Relaxed structures from a DFT study of cleavage through a sheet of In on Cu sites in the (111) plane of Cu (Fm-3m); 4.52 In per nm² or 1 per 4 primitive cells of the plane, neutral cell, cut between atomic planes 2.06 Å apart

They can include metastable forms, forms that only their symmetry keeps from distorting, and reference structures, such as a clean host or a free molecule. Many lattices were held, and may come from another functional. Learned potentials proposed many of the starting structures, and made any amorphous part.

A slab (27 Cu and 1 In atoms), relaxed in r2SCAN with the first 4 atoms held:
28
Lattice="5.0534 0 0 2.5267 4.3764 0 0 0 24.9" pbc="T T F"
Cu 1.265 0.729 12.439
Cu 3.791 0.729 12.439
Cu 2.528 2.917 12.439
Cu 5.055 2.917 12.439
Cu 1.265 0.729 6.29
Cu 3.791 0.729 6.289
Cu 2.528 2.917 6.289
Cu 5.055 2.917 6.289
Cu 2.528 1.459 8.332
Cu 5.055 1.459 8.332
Cu 3.791 3.647 8.332
Cu 6.318 3.647 8.333
Cu 0.001 0 10.385
Cu 2.528 0 10.385
Cu 1.265 2.188 10.385
Cu 3.791 2.188 10.384
Cu 2.527 1.458 14.507
Cu 5.055 1.458 14.507
Cu 3.791 3.648 14.507
Cu 6.318 3.647 14.501
Cu 0.006 0.003 16.559
Cu 2.523 0.003 16.559
Cu 1.265 2.182 16.559
Cu 3.791 2.188 16.55
Cu 3.791 0.73 18.587
Cu 2.528 2.917 18.587
Cu 5.054 2.917 18.587
In 1.265 0.729 19.292

A periodic cell of the crystal with a sheet of the guest (Cu27In), relaxed in r2SCAN with its height free:
{"group": "R-3m", "cell": {"a": 5.053, "c": 44.112}, "sites": [["Cu", "6c", 0, 0, 0.1432], ["Cu", "6c", 0, 0, 0.2849], ["Cu", "6c", 0, 0, 0.4304], ["Cu", "9e", 0, 0.5, 0], ["Cu", "18h", 0.0007, 0.5003, 0.8566], ["Cu", "18h", 0.001, 0.5005, 0.4297], ["Cu", "18h", 0.0058, 0.5029, 0.2832], ["In", "3a", 0, 0, 0]]}
